Relaxed surfaces of Ba2Ti6O13 (C2/m)

Miller indices refer to the conventional cell with roughly a = 15.0 Å, b = 4.0 Å, c = 9.1 Å, beta = 98.1°. A slab's termination, or an adsorbate's site, needn't be the most stable one. Unless it was free, the lattice is the bulk crystal's, which may come from another functional.

A (31-2) slab (16 Ba, 104 O and 48 Ti atoms), relaxed in r2SCAN+rVV10+U:
168
Lattice="9.5878 0 0 2.214 20.942 0 0 0 25.8647" pbc="T T F"
O 8.158 0.224 7.144
O 4.471 10.695 7.145
O 5.161 0.885 7.945
O 8.958 9.484 7.872
O 1.474 11.356 7.944
O 5.271 19.955 7.872
Ti 7.026 0.954 8.197
O 7.104 2.832 8.223
Ti 10.061 8.008 8.222
Ti 3.339 11.425 8.198
O 3.417 13.303 8.223
Ti 6.374 18.479 8.222
O 9.536 4.466 8.523
O 1.729 6.593 8.457
O 5.849 14.937 8.523
O 7.63 17.063 8.457
Ba 6.464 9.927 8.662
Ba 2.777 20.398 8.662
O 2.467 1.587 8.76
Ti 1.217 2.969 8.819
O 8.368 12.058 8.76
Ti 7.118 13.44 8.819
Ti 3.889 0.275 9.091
Ti 9.79 10.746 9.091
Ba 4.695 3.681 9.184
Ba 10.596 14.153 9.184
Ti 8.072 3.798 9.437
O 6.807 5.261 9.437
Ti 4.385 14.269 9.437
O 3.12 15.732 9.437
O 1.292 9.147 9.615
O 7.193 19.618 9.615
O 9.006 7.119 9.658
O 5.32 17.59 9.658
O 7.587 0.215 9.814
O 9.365 2.195 9.763
O 3.9 10.685 9.814
O 5.678 12.666 9.763
O 2.146 4.199 9.94
Ti 0.998 5.709 9.875
O 8.047 14.67 9.94
Ti 6.899 16.18 9.875
O 4.571 1.411 10.588
O 6.408 7.933 10.562
O 8.564 9.854 10.633
O 10.472 11.883 10.588
O 2.721 18.404 10.562
O 4.877 20.325 10.633
Ti 7.452 6.432 10.687
Ti 3.765 16.903 10.687
O 7.119 2.922 10.995
O 3.433 13.393 10.995
O 8.888 4.883 11.05
Ti 9.834 8.478 11.13
O 5.201 15.353 11.05
Ti 6.147 18.949 11.13
O 1.511 6.802 11.245
O 7.412 17.273 11.245
Ti 8.316 1.266 11.253
Ba 3.715 8.393 11.291
Ti 4.629 11.737 11.253
Ba 9.616 18.864 11.291
O 0.076 0.072 11.603
O 5.977 10.543 11.603
Ba 2.174 2.147 11.933
O 4.414 3.771 11.905
Ba 8.075 12.619 11.934
O 10.315 14.242 11.905
Ti 5.607 2.01 12.008
Ti 7.275 9.141 12.021
Ti 1.921 12.481 12.008
Ti 3.588 19.612 12.021
O 8.497 7.502 12.22
O 4.81 17.973 12.219
O 6.623 5.603 12.291
O 2.936 16.074 12.291
O 7.035 0.564 12.477
O 1.291 9.14 12.471
O 3.348 11.035 12.477
O 7.192 19.61 12.471
Ti 8.071 4.023 12.64
Ti 4.385 14.494 12.64
O 9.103 2.509 12.666
O 5.416 12.98 12.666
Ti 4.979 4.846 13.225
O 3.948 6.359 13.199
Ti 10.881 15.317 13.225
O 9.849 16.83 13.199
O 6.016 8.304 13.388
O 8.073 10.2 13.394
O 2.329 18.775 13.388
O 4.386 20.671 13.393
O 4.554 1.367 13.645
O 6.428 3.266 13.574
O 10.455 11.837 13.645
O 2.741 13.736 13.574
Ti 2.089 10.198 13.844
Ti 7.99 20.669 13.844
Ba 1.289 6.721 13.931
Ti 7.443 6.858 13.856
Ba 7.19 17.193 13.931
Ti 3.757 17.329 13.856
O 8.637 5.097 13.96
O 4.95 15.568 13.96
O 3.387 8.796 14.262
O 9.288 19.267 14.262
Ba 9.336 0.475 14.574
O 1.952 2.067 14.62
Ti 4.735 7.603 14.612
Ba 5.649 10.946 14.574
O 7.853 12.537 14.62
Ti 10.636 18.074 14.612
Ti 3.217 0.391 14.735
Ti 9.118 10.862 14.735
O 4.163 3.986 14.814
O 10.064 14.457 14.814
O 5.931 5.947 14.87
O 2.245 16.417 14.87
Ti 5.599 2.437 15.177
O 10.388 9.485 15.232
Ti 1.912 12.908 15.177
O 6.701 19.956 15.232
O 6.643 0.935 15.302
O 8.48 7.457 15.277
O 2.956 11.406 15.302
O 4.793 17.928 15.276
O 1.317 4.67 15.924
O 7.218 15.14 15.925
Ti 2.465 3.159 15.99
Ti 8.366 13.63 15.99
O 3.686 6.674 16.102
O 5.464 8.654 16.051
O 9.587 17.144 16.102
O 11.365 19.125 16.051
O 4.044 1.749 16.206
O 8.072 10.193 16.249
O 9.946 12.22 16.206
O 4.385 20.664 16.249
O 6.244 3.607 16.427
Ti 4.979 5.07 16.428
O 2.557 14.078 16.427
Ti 10.88 15.541 16.428
Ba 8.356 5.187 16.681
Ba 4.669 15.658 16.681
Ti 9.162 8.593 16.773
Ti 5.475 19.064 16.773
Ti 2.246 5.899 17.045
Ti 8.147 16.37 17.045
O 0.996 7.281 17.105
O 6.897 17.752 17.105
Ba 2.9 9.412 17.203
Ba 8.801 19.883 17.203
O 3.515 4.403 17.341
O 9.416 14.873 17.341
O 1.734 2.276 17.407
O 7.635 12.747 17.407
Ti 2.99 0.86 17.643
O 5.947 6.036 17.642
Ti 8.891 11.331 17.643
O 2.26 16.507 17.642
Ti 6.025 7.915 17.667
Ti 2.338 18.386 17.667
O 7.89 7.984 17.92
O 4.203 18.454 17.92
O 9.994 9.856 17.993
O 6.307 20.327 17.993
O 4.893 8.644 18.72
O 10.794 19.115 18.72

A (510) slab (20 Ba, 130 O and 60 Ti atoms), relaxed in r2SCAN+rVV10+U with the first 86 atoms held:
210
Lattice="14.7213 0 0 4.8997 15.2328 0 0 0 29.5179" pbc="T T F"
O 0 0 12.378
O 9.81 7.616 12.378
O 2.66 0.838 12.662
O 6.46 4.167 12.728
O 12.47 8.454 12.662
O 16.271 11.784 12.728
Ti 8.818 0.547 12.753
O 5.372 1.408 12.813
Ti 3.907 8.163 12.753
O 15.182 9.025 12.813
Ti 3.141 5.051 12.943
Ti 12.951 12.668 12.943
Ba 9.257 4.716 12.956
Ba 4.346 12.332 12.956
O 8.196 2.158 13.216
O 11.74 5.791 13.214
O 3.285 9.774 13.216
O 6.829 13.407 13.214
Ti 5.901 5.864 13.323
Ti 15.712 13.48 13.323
O 14.525 6.532 13.568
O 2.45 6.995 13.569
O 9.614 14.148 13.568
O 12.261 14.611 13.569
Ti 1.263 0.046 13.814
Ti 11.073 7.663 13.814
O 10.145 0.12 13.923
O 13.69 3.753 13.921
O 5.235 7.736 13.923
O 8.779 11.369 13.921
Ti 4.024 0.859 14.193
Ba 12.629 1.194 14.181
Ti 13.834 8.475 14.193
Ba 7.718 8.811 14.181
O 1.793 4.502 14.324
O 11.603 12.118 14.324
O 0.704 1.743 14.409
Ti 13.068 5.363 14.384
O 10.514 9.359 14.409
Ti 8.157 12.98 14.384
O 4.505 5.072 14.475
O 14.315 12.689 14.475
O 7.164 5.91 14.759
O 16.975 13.527 14.759
O 9.824 6.748 15.043
O 4.913 14.364 15.043
O 3.814 2.461 15.109
Ti 15.982 6.457 15.134
O 13.625 10.077 15.109
Ti 11.071 14.073 15.134
O 12.536 7.319 15.194
O 7.625 14.935 15.194
Ba 6.61 3.009 15.337
Ti 15.216 3.345 15.325
Ba 16.421 10.626 15.337
Ti 10.305 10.961 15.325
O 5.55 0.451 15.597
O 9.094 4.084 15.595
O 15.36 8.068 15.597
O 4.183 11.701 15.595
Ti 3.255 4.158 15.704
Ti 13.066 11.774 15.704
O 11.879 4.825 15.949
O 14.525 5.289 15.95
O 6.968 12.442 15.949
O 9.614 12.905 15.95
Ti 8.427 5.956 16.195
Ti 18.238 13.573 16.195
O 11.043 2.046 16.302
O 2.588 6.03 16.304
O 6.133 9.663 16.302
O 12.399 13.646 16.304
Ti 11.188 6.769 16.574
Ba 5.072 7.104 16.562
Ti 6.277 14.385 16.574
Ba 14.883 14.721 16.562
O 13.868 2.795 16.705
O 8.957 10.412 16.705
O 12.779 0.037 16.79
Ti 10.422 3.657 16.765
O 7.868 7.653 16.79
Ti 5.511 11.274 16.765
O 1.858 3.366 16.856
O 11.669 10.982 16.856
O 4.518 4.204 17.14
O 14.329 11.82 17.14
O 8.327 4.361 8.105
O 18.138 11.977 8.105
O 7.229 1.725 8.547
O 17.04 9.341 8.547
O 9.996 2.293 8.974
O 5.085 9.909 8.974
Ti 6.792 3.487 9.118
Ti 16.602 11.104 9.118
O 4.19 7.137 9.257
O 14.001 14.753 9.257
Ti 9.404 4.174 9.454
O 5.895 5.151 9.509
Ti 4.493 11.79 9.454
O 15.706 12.767 9.509
O 12.011 0.368 9.588
Ti 8.552 1.172 9.602
Ba 3.335 4.629 9.611
O 7.1 7.985 9.588
Ti 3.641 8.789 9.602
Ba 13.146 12.245 9.611
O 2.48 1.825 10.122
O 12.29 9.442 10.122
O 9.397 6.019 10.18
O 4.486 13.636 10.18
O 5.235 2.682 10.3
O 15.045 10.298 10.3
Ti 11.397 2.08 10.35
O 11.262 3.943 10.385
Ti 5.801 6.727 10.388
Ti 6.486 9.697 10.35
O 6.352 11.56 10.385
Ti 15.612 14.343 10.388
O 8.168 3.333 10.596
O 17.978 10.95 10.596
Ba 11.977 6.537 10.693
Ba 7.066 14.153 10.693
O 14.377 7.511 10.821
O 9.466 15.127 10.821
Ti 8.45 7.479 10.936
Ti 18.261 15.096 10.936
O 7.385 0.68 11.214
Ti 3.874 1.749 11.216
O 17.195 8.296 11.214
Ti 13.684 9.365 11.216
O 10.073 1.152 11.298
O 13.013 1.815 11.324
O 5.162 8.768 11.298
O 8.102 9.431 11.324
O 16.335 5.482 11.506
O 11.424 13.098 11.506
Ti 6.66 2.556 11.81
Ti 16.471 10.173 11.81
Ba 15.394 2.874 11.941
O 4.483 6.212 11.9
Ba 10.483 10.49 11.941
O 14.294 13.829 11.9
O 7.162 6.698 11.998
Ti 15.698 7.126 11.99
O 16.972 14.315 11.998
Ti 10.787 14.742 11.99
O 3.365 3.477 12.072
O 13.176 11.093 12.072
O 1.153 0.727 17.446
O 10.964 8.343 17.446
Ti 13.352 4.694 17.527
O 7.167 5.122 17.52
Ti 8.441 12.311 17.527
O 16.978 12.738 17.52
Ba 3.846 1.33 17.577
O 9.846 5.608 17.618
Ba 13.656 8.946 17.577
O 4.935 13.224 17.618
Ti 12.58 1.648 17.708
Ti 7.669 9.264 17.708
O 12.715 6.339 18.012
O 7.804 13.955 18.012
O 6.226 2.389 18.194
O 9.167 3.052 18.22
O 16.037 10.005 18.194
O 4.256 10.669 18.22
Ti 15.366 2.455 18.302
O 11.855 3.524 18.304
Ti 10.455 10.071 18.302
O 6.944 11.141 18.304
Ti 5.878 4.341 18.582
Ti 15.689 11.957 18.582
O 14.673 4.309 18.697
O 9.763 11.926 18.697
Ba 2.352 5.283 18.825
Ba 12.163 12.9 18.825
O 11.072 0.87 18.922
O 6.161 8.487 18.922
O 7.977 0.261 19.133
Ti 8.527 5.093 19.13
O 3.066 7.877 19.133
Ti 18.338 12.71 19.13
O 14.005 1.522 19.218
Ti 7.843 2.124 19.167
O 9.094 9.139 19.218
Ti 17.653 9.74 19.167
O 4.932 5.801 19.338
O 14.742 13.417 19.338
O 2.039 2.378 19.396
O 11.849 9.995 19.396
Ti 10.688 3.031 19.916
O 7.228 3.836 19.929
Ba 10.994 7.191 19.906
Ti 5.777 10.648 19.916
O 17.039 11.452 19.929
Ba 6.083 14.808 19.906
O 8.433 6.67 20.009
O 18.244 14.286 20.009
Ti 9.836 0.03 20.064
Ti 4.925 7.646 20.064
O 10.139 4.683 20.261
O 5.228 12.3 20.261
Ti 12.448 0.717 20.4
Ti 7.537 8.333 20.4
O 9.244 1.911 20.544
O 4.333 9.528 20.544
O 12.011 2.479 20.971
O 7.1 10.095 20.971
O 6.001 7.459 21.413
O 15.812 15.076 21.413

A (11-2) slab (16 Ba, 104 O and 48 Ti atoms), relaxed in r2SCAN+rVV10+U:
168
Lattice="12.426 0 0 5.6902 14.5146 0 0 0 27.6416" pbc="T T F"
O 0.43 1.097 7.005
O 11.859 4.733 7.176
O 14.648 11.877 7.169
Ba 10.75 2.331 7.806
Ba 13.37 9.737 7.945
Ti 1.613 1.249 8.235
Ti 4.601 8.522 8.274
O 5.098 0.386 8.412
O 7.994 7.586 8.427
O 3.158 2.297 8.621
O 6.103 9.464 8.618
Ti 15.246 12.574 8.618
Ti 12.416 5.348 8.654
O 8.03 2.284 8.845
O 10.857 9.598 8.826
O 12.619 7.221 8.938
O 15.413 14.437 8.882
O 14.21 4.867 9.024
O 17.003 12.088 8.991
Ti 6.617 1.211 9.077
Ti 9.464 8.487 9.078
O 5.17 7.067 9.227
O 7.989 14.359 9.265
O 15.825 9.336 9.402
O 13.128 2.175 9.538
O 11.357 4.352 9.824
O 14.169 11.585 9.805
Ti 3.924 0.579 9.859
Ti 2.435 3.434 9.927
Ti 6.807 7.819 9.864
Ti 5.156 10.624 9.943
O 10.2 7.15 10.082
O 13.01 14.381 10.096
O 5.569 1.862 10.467
O 8.398 9.103 10.463
Ti 9.146 0.608 10.571
O 4.013 4.288 10.585
Ti 11.989 7.879 10.62
O 10.442 1.913 10.674
O 13.231 9.201 10.715
O 6.835 11.544 10.661
Ba 8.699 4.174 10.78
Ba 2.947 6.685 10.832
Ba 5.754 13.897 10.785
Ba 11.504 11.482 10.877
Ti 12.037 3.032 11.051
O 7.445 6.681 11.107
Ti 14.864 10.316 11.064
O 10.273 13.967 11.111
O 3.099 1.916 11.305
O 5.894 9.141 11.317
O 13.842 3.916 11.571
O 12.715 6.637 11.732
O 16.656 11.217 11.664
O 15.521 13.893 11.675
Ti 6.364 0.32 11.837
Ti 4.8 3.16 11.786
Ti 9.217 7.561 11.832
Ti 7.59 10.412 11.779
O 7.988 1.563 11.992
O 10.83 8.798 12.005
O 12.829 1.61 12.342
O 6.393 3.883 12.252
O 15.635 8.88 12.332
O 9.203 11.112 12.289
O 11.187 3.923 12.632
O 13.983 11.218 12.633
O 9.453 6.042 12.841
Ti 1.986 2.323 12.894
Ti 12.859 5.108 12.876
Ti 4.803 9.568 12.94
Ti 15.749 12.367 12.931
O 12.253 13.325 12.881
O 5.428 1.572 13.104
O 8.266 8.771 13.102
O 3.708 3.615 13.329
O 6.529 10.791 13.414
O 14.68 6.073 13.503
O 17.51 13.326 13.526
Ti 7.213 2.486 13.597
Ti 9.978 9.721 13.605
Ba 10.563 1.241 13.776
O 8.681 3.624 13.822
Ba 6.792 5.996 13.815
Ba 13.38 8.505 13.827
O 11.492 10.877 13.819
Ba 9.609 13.26 13.866
Ti 10.194 4.78 14.037
Ti 12.959 12.016 14.044
O 2.662 1.175 14.115
O 5.492 8.428 14.138
O 13.643 3.71 14.227
O 16.464 10.886 14.313
O 11.906 5.73 14.54
O 14.744 12.929 14.538
Ti 4.424 2.134 14.71
Ti 2.943 4.933 14.702
Ti 5.76 12.178 14.748
O 7.919 1.176 14.761
O 10.719 8.459 14.8
Ti 7.313 9.393 14.766
O 6.189 3.283 15.009
O 8.985 10.578 15.01
O 4.537 5.621 15.31
O 7.343 12.891 15.3
O 10.969 3.389 15.353
O 13.779 10.619 15.39
O 9.342 5.703 15.637
O 12.184 12.939 15.65
Ti 10.955 6.94 15.809
Ti 13.808 14.181 15.804
Ti 12.582 4.09 15.862
O 7.457 7.864 15.91
Ti 15.372 11.341 15.855
O 4.651 0.609 15.967
O 3.516 3.284 15.978
O 6.33 10.586 16.07
O 14.278 5.36 16.324
O 17.073 12.585 16.337
O 9.899 0.534 16.531
O 12.727 7.82 16.534
Ti 5.308 4.185 16.577
Ti 8.135 11.469 16.59
Ba 8.668 3.019 16.764
Ba 4.799 7.816 16.81
Ba 1.992 0.604 16.856
O 6.941 5.3 16.927
Ba 11.473 10.328 16.862
O 13.337 2.957 16.981
Ti 8.183 6.622 17.022
O 9.73 12.588 16.967
O 16.159 10.213 17.056
Ti 11.026 13.893 17.071
O 11.774 5.399 17.179
O 14.603 12.639 17.175
O 7.163 0.12 17.546
O 9.973 7.351 17.56
Ti 2.59 3.877 17.699
Ti 5.312 11.067 17.715
O 6.003 2.916 17.837
Ti 13.365 6.682 17.778
O 8.815 10.149 17.818
Ti 16.248 13.922 17.782
O 7.044 12.326 18.104
O 4.347 5.165 18.24
O 12.183 0.142 18.377
O 15.002 7.434 18.415
Ti 10.708 6.014 18.564
O 5.962 9.634 18.618
Ti 13.555 13.29 18.564
O 3.169 2.413 18.651
O 7.554 7.28 18.703
O 4.759 0.064 18.76
O 9.315 4.903 18.815
O 12.142 12.217 18.797
Ti 4.926 1.927 19.023
O 14.069 5.037 19.024
Ti 7.756 9.153 18.988
O 17.014 12.204 19.02
O 12.178 6.915 19.214
O 15.074 14.116 19.23
Ti 3.145 5.98 19.368
Ti 6.133 13.252 19.406
Ba 6.803 4.764 19.696
Ba 9.422 12.17 19.836
O 5.524 2.625 20.472
O 8.313 9.768 20.466
O 7.316 13.404 20.637

A (311) slab (8 Ba, 52 O and 24 Ti atoms), relaxed in r2SCAN+rVV10+U with the first 33 atoms held:
84
Lattice="9.5878 0 0 -1.4125 9.7832 0 0 0 27.2838" pbc="T T F"
O 4.543 0.067 12.028
Ba 2.058 1.481 12.022
O 6.438 3.553 12.133
Ti 2.354 8.136 12.111
O 9.064 2.315 12.184
Ti 5.012 6.971 12.159
Ti 8.259 0.406 12.327
Ti 5.601 1.572 12.279
O 4.175 4.99 12.305
O 1.549 6.228 12.254
Ba 8.555 7.061 12.416
O 6.071 8.476 12.409
Ti 2.569 5.376 13.498
O 3.578 7.311 13.519
O 0 0 13.642
O 6.25 6.066 13.613
O 1.162 8.676 13.592
O 7.013 1.108 13.692
O 1.925 3.717 13.671
O 4.598 2.472 13.765
Ti 5.607 4.407 13.785
O 2.105 1.307 14.874
Ba -0.379 2.722 14.868
O 6.626 3.555 15.03
O 4 4.793 14.979
Ti 2.574 8.212 15.005
Ti -0.084 9.377 14.957
Ti 3.163 2.812 15.125
O -0.888 7.469 15.1
Ti 5.821 1.647 15.173
O 1.737 6.231 15.151
Ba 6.117 8.302 15.262
O 3.633 9.716 15.256
O 1.286 3.387 7.819
O 0.002 0.035 8.085
O 6.163 6.254 8.118
O 3.158 7.414 8.158
Ti 0.745 1.865 8.373
Ti 4.592 6.979 9.001
O 5.412 8.814 8.984
O -0.903 7.097 9.232
Ba 4.504 0.189 9.278
Ba 1.488 5.612 9.343
Ti 8.093 0.224 9.43
O 1.991 0.97 9.37
O 8.817 2.175 9.396
Ti 7.275 5.741 9.382
O 4.033 5.115 9.495
Ti -0.401 8.874 9.499
O 6.599 3.902 9.571
Ti 5.011 4.134 10.645
O 8.76 4.786 10.638
O 1.065 8.48 10.616
O 4.352 2.475 10.826
O 6.21 6.247 10.774
O 3.802 7.471 10.786
O 8.011 9.437 10.833
O 7.003 1.18 10.893
Ti 8.017 3.174 10.881
O 0.171 0.284 16.446
Ti 0.145 6.647 16.402
O 1.157 8.623 16.402
O 7.104 1.287 16.502
O 4.538 2.247 16.545
O 3.833 7.279 16.501
O 1.854 3.496 16.566
O -0.654 5.045 16.63
Ti 3.107 5.655 16.652
Ba 6.614 4.223 17.645
O 1.533 5.91 17.699
O 4.019 4.589 17.836
Ti 8.564 0.904 17.886
Ti 0.715 4.087 17.947
O -0.679 7.614 17.877
O 6.14 8.805 17.938
Ba 3.619 9.53 17.861
Ti 0.034 9.555 17.913
Ti 3.096 2.847 17.998
O 8.902 2.765 18.102
O 2.788 0.982 18.415
Ti 7.382 7.875 18.899
O 1.788 3.627 19.257
O 6.848 6.306 19.347
O 8.167 9.664 19.278

A (11-1) slab (8 Ba, 52 O and 24 Ti atoms), relaxed in r2SCAN+rVV10+U:
84
Lattice="7.7952 0 0 -2.2604 9.6227 0 0 0 30.2571" pbc="T T F"
O 0.53 6.813 7.841
O 3.414 8.964 7.929
Ti 2.089 7.754 8.255
O 4.514 1.869 8.794
O -0.33 3.833 8.981
Ti 0.908 5.229 8.955
O 2.842 6.366 9.088
Ba -1.751 8.476 9.081
Ti 5.294 0.557 9.49
O 7.059 1.16 9.717
O 2.087 3.763 9.797
O 1.564 8.647 9.762
Ti 0.637 2.483 9.981
O 1.767 0.941 10.357
Ba 5.022 3.833 10.353
O 4.089 8.247 10.768
O 0.916 5.917 10.862
Ti 2.76 7.104 10.995
O 4.706 0.992 11.439
Ti 0.671 9.565 11.396
O -0.83 8.08 11.541
O 0.206 3.061 11.665
Ti 1.907 4.243 11.731
O 3.457 5.628 11.715
O 3.201 3.127 12.448
Ti -0.101 6.654 12.375
O 1.683 7.905 12.425
Ba 7.348 0.303 12.543
O 6.454 5.328 12.487
Ti 4.208 1.745 13.192
O 2.655 0.426 13.324
O 1.127 5.139 13.349
O 5.799 2.768 13.353
Ti -0.396 3.793 13.473
O 5.159 0.183 14.15
O 0.59 2.375 14.246
Ba 4.289 5.189 14.19
O -0.129 7.281 14.32
Ti 1.64 8.502 14.345
Ti 1.9 1.3 14.99
O 3.646 2.364 15.057
O 2.419 7.096 15.119
O -1.882 9.448 15.138
O -0.848 4.558 15.2
Ti 0.897 5.622 15.267
Ti -1.103 8.042 15.912
O 0.665 9.264 15.938
O 2.207 4.547 16.011
Ba 6.304 1.733 16.067
O 5.434 6.739 16.107
Ti 3.194 3.13 16.784
O 1.67 1.783 16.908
O 4.793 4.154 16.904
O 0.142 6.496 16.933
Ti 6.384 5.177 17.065
Ba 3.244 6.619 17.714
O 4.138 1.594 17.77
O -0.404 3.795 17.809
O -1.147 8.639 17.832
Ti 2.898 0.268 17.882
O 7.135 1.294 18.542
Ti 0.89 2.679 18.526
O 2.591 3.861 18.592
O 1.366 8.465 18.716
O 5.886 5.93 18.818
Ti -0.134 6.98 18.861
Ti 5.572 9.44 19.262
O 1.881 1.005 19.395
O 4.243 8.298 19.489
Ba 5.571 3.089 19.904
O 1.03 5.981 19.901
Ti 2.16 4.439 20.276
O 0.71 3.159 20.46
O 3.533 5.762 20.54
O -1.028 7.898 20.495
Ti 5.299 6.365 20.768
O -0.044 0.557 21.169
Ba 2.288 8.069 21.176
Ti 1.889 1.693 21.302
O 3.127 3.089 21.276
O 6.078 5.053 21.463
Ti -1.553 8.79 22.002
O 4.918 7.581 22.328
O 2.267 0.109 22.416

A (312) slab (20 Ba, 130 O and 60 Ti atoms), relaxed in r2SCAN+rVV10+U with the first 82 atoms held:
210
Lattice="9.5878 0 0 1.8873 22.7707 0 0 0 27.9319" pbc="T T F"
Ti 7.066 11.321 11.72
Ti 3.216 22.706 11.72
Ti 3.169 6.216 11.829
Ti 8.906 17.601 11.829
O 5.045 0.339 11.925
O 9.075 5.519 11.89
O 1.195 11.724 11.925
O 5.225 16.905 11.89
Ti 9.724 10.204 12.058
Ti 5.874 21.59 12.058
O 2.16 4.337 12.292
O 6.262 9.509 12.336
Ba 3.679 10.356 12.284
O 7.897 15.723 12.292
O 2.411 20.894 12.336
Ba 9.417 21.742 12.284
O 4.575 2.998 12.562
O 10.313 14.383 12.562
O 8.887 8.323 12.695
O 5.037 19.708 12.695
O 7.15 1.913 12.791
O 3.3 13.298 12.791
O 1.563 6.888 12.887
O 7.3 18.273 12.887
O 0.137 0.828 13.02
O 5.874 12.213 13.02
O 4.188 5.702 13.247
O 9.926 17.088 13.247
Ba 6.771 4.855 13.298
O 8.29 10.874 13.29
Ba 2.92 16.24 13.298
O 4.44 22.259 13.29
Ti 0.726 5.007 13.524
Ti 6.463 16.392 13.524
O 9.255 3.487 13.658
O 1.374 9.692 13.693
O 5.405 14.872 13.658
O 7.112 21.077 13.693
Ti 7.281 8.995 13.754
Ti 3.431 20.381 13.754
Ti 3.383 3.89 13.862
Ti 9.121 15.276 13.862
Ti 8.479 1.848 14.166
Ti 4.629 13.234 14.166
O 6.638 7.432 14.336
Ti 0.731 8.128 14.274
O 2.787 18.818 14.336
Ti 6.469 19.514 14.274
O 2.608 2.252 14.37
O 8.345 13.637 14.37
Ti 1.549 0.732 14.504
Ti 7.287 12.117 14.504
Ba 5.092 0.884 14.73
O 9.31 6.25 14.738
Ba 1.241 12.269 14.73
O 5.46 17.635 14.738
O 7.674 0.036 14.781
O 3.824 11.421 14.781
O 2.138 4.91 15.008
O 7.875 16.296 15.008
O 6.449 10.236 15.141
O 2.599 21.621 15.141
O 4.712 3.826 15.237
O 10.45 15.211 15.237
O 8.713 8.801 15.333
O 4.863 20.186 15.333
O 7.287 2.741 15.466
O 3.437 14.126 15.466
O 9.702 1.401 15.736
Ba 4.333 6.767 15.744
O 1.75 7.615 15.692
O 5.852 12.787 15.736
Ba 10.071 18.153 15.744
O 7.488 19 15.692
Ti 7.876 6.919 15.97
Ti 4.025 18.305 15.97
O 2.787 0.219 16.138
O 6.817 5.4 16.103
O 8.524 11.604 16.138
O 2.967 16.785 16.103
Ti 4.843 10.908 16.2
Ti 10.581 22.294 16.2
O 8.863 0.729 7.771
O 5.012 12.114 7.771
O 5.838 2.95 7.898
O 1.988 14.335 7.898
O 7.777 9.642 8.106
O 3.927 21.027 8.106
O 1.079 8.565 8.187
O 6.816 19.951 8.187
Ba 1.796 0.903 8.299
O 3.134 6.739 8.26
Ba 7.534 12.289 8.299
O 8.871 18.124 8.26
O 10.004 11.275 8.409
O 6.153 22.66 8.409
Ti 5.481 1.259 8.603
Ti 1.631 12.644 8.603
O 6.214 5.696 8.809
O 2.364 17.082 8.809
Ti 9.239 9.517 9.016
Ti 5.388 20.902 9.016
O 1.872 3.599 9.109
Ti 2.502 5.306 9.136
O 3.668 9.554 9.052
Ti 4.302 11.317 9.105
O 7.61 14.985 9.109
Ti 8.24 16.692 9.136
O 9.405 20.939 9.052
Ti 10.039 22.702 9.105
Ti 5.649 4.181 9.294
Ti 2.377 8.227 9.318
Ti 1.799 15.566 9.294
Ti 8.115 19.612 9.318
Ba 6.07 8.111 9.472
Ba 2.22 19.496 9.472
O 8.616 7.718 9.947
O 4.766 19.103 9.947
O 6.921 1.003 10.045
O 4.537 2.301 9.961
O 3.07 12.389 10.045
O 10.275 13.686 9.961
O 3.906 4.903 10.332
O 1.601 6.376 10.291
O 5.679 11.29 10.326
O 9.644 16.288 10.332
O 7.339 17.762 10.291
O 11.416 22.675 10.326
O 8.409 10.428 10.596
O 4.559 21.814 10.596
Ba 9.198 3.074 10.822
O 6.656 3.677 10.77
O 1.208 8.974 10.777
Ba 5.348 14.459 10.822
O 2.805 15.062 10.77
O 6.946 20.359 10.777
O 1.915 1.641 11.115
Ti 3.106 3.03 11.064
O 3.803 7.69 11.126
O 7.652 13.027 11.115
Ti 8.844 14.415 11.064
O 9.541 19.075 11.126
Ti 9.617 7.172 11.289
Ti 5.767 18.558 11.289
Ti 5.807 1.983 11.455
Ti 1.957 13.369 11.455
Ti 0.903 5.827 16.277
Ti 6.64 17.212 16.277
Ti 6.078 3.759 16.632
Ti 2.228 15.144 16.632
O 9.885 4.12 16.773
Ti 7.894 9.983 16.758
O 6.034 15.505 16.773
Ti 4.044 21.369 16.758
Ti 8.742 2.675 16.9
O 4.142 9.413 16.857
Ti 4.891 14.061 16.9
O 9.88 20.798 16.857
Ba 2.663 2.708 17.104
Ba 8.4 14.094 17.104
O 6.743 8.092 17.21
O 2.893 19.477 17.21
O 5.246 2.092 17.334
O 1.396 13.478 17.334
O 9.218 6.666 17.541
O 5.368 18.052 17.541
O 7.906 0.866 17.635
O 4.056 12.251 17.635
O 2.29 5.749 17.694
O 6.304 10.668 17.724
O 8.028 17.134 17.694
O 2.454 22.053 17.724
O 7.506 3.543 18.123
O 8.829 9.37 18.127
O 3.656 14.929 18.123
O 4.979 20.755 18.127
Ba 1.782 8.998 18.167
Ba 7.52 20.383 18.167
O 4.929 4.776 18.254
O 10.667 16.161 18.254
Ti 6.269 1.406 18.701
O 0.463 2.222 18.718
Ti 5.355 9.018 18.682
Ti 2.419 12.791 18.701
O 6.201 13.608 18.718
Ti 11.092 20.403 18.682
Ti 7.854 7.527 18.801
Ti 4.004 18.912 18.801
O 4.067 7.641 18.898
O 9.804 19.026 18.898
Ti 9.369 0.517 19.01
Ti 3.562 5.871 18.988
Ti 5.519 11.902 19.01
Ti 9.299 17.256 18.988
O 1.685 11.331 19.102
O 7.422 22.716 19.102
Ti 6.444 4.345 19.361
Ti 2.594 15.73 19.361
Ba 9.951 4.683 19.508
Ba 6.1 16.068 19.508
O 4.651 10.364 19.689
O 10.389 21.749 19.689
O 7.548 5.763 19.779
O 6.651 8.505 19.813
O 3.698 17.148 19.779
O 2.801 19.89 19.813
O 6.179 2.708 20.124
O 2.329 14.093 20.124
O 2.727 5.263 20.356
O 8.464 16.648 20.355
